Relaxed point defects in LaSr3Al8 (Pmm2)

Each is one defect in a periodic cell, named by the atoms that it adds and removes. Nearby atoms may have rearranged, and its site needn't be the most stable one. Unless it was free, the lattice is the bulk crystal's, which may come from another functional.

One interstitial N atom (Al32La4NSr12, net moment 2.3 μB), relaxed in r2SCAN with the lattice free:
49
Lattice="-0.03 -7.8168 -8.0049 9.5805 7.8154 0.0378 -19.0951 -15.6352 15.9383" pbc="T T T"
Al -2.43 -9.278 -5.239
Sr 4.752 -3.863 -4.257
La 4.692 -0.119 -3.556
Al 2.182 -2.464 -2.829
Al 2.376 -5.391 -2.699
Al 7.166 2.44 -2.662
N 3.65 -1.639 -2.092
Al -0.022 -5.348 -1.299
Al -0.089 -2.44 -1.296
Al 4.774 2.46 -1.27
Al -4.614 -10.301 -1.167
Sr -2.371 -7.811 -0.365
Sr 2.441 -0.102 -0.444
Sr -7.184 -11.705 0.303
Sr -2.433 -3.915 0.388
Al 0 -6.393 1.311
Al 0.01 -1.446 1.321
Al 4.777 1.412 1.348
Al -4.747 -9.235 1.39
Al -11.974 -17.092 2.714
Al -7.155 -9.262 2.709
Al -2.406 -6.38 2.735
Al 2.418 1.402 2.746
Sr 0.023 -3.922 3.612
La -9.654 -15.638 4.281
La 0.034 -0.014 4.319
La -4.757 -7.832 4.363
Al -7.178 -13.175 5.279
Al -7.153 -10.271 5.273
Al -2.378 -5.41 5.311
Al -2.286 -2.454 5.332
Al -14.354 -18.089 6.666
Al -9.555 -13.214 6.681
Al -9.532 -10.297 6.67
Al -4.771 -5.396 6.711
Sr -11.968 -15.648 7.61
Sr -7.15 -7.825 7.584
Sr -16.735 -19.569 8.335
Sr -11.924 -11.765 8.366
Al -9.567 -9.249 9.249
Al -14.357 -17.078 9.301
Al -9.522 -14.25 9.287
Al -4.772 -6.427 9.34
Al -7.229 -9.243 10.622
Al -11.948 -14.243 10.735
Al -7.16 -6.395 10.724
Sr -9.572 -11.754 11.565
Sr -4.744 -3.937 11.615
Al -11.949 -10.243 13.281
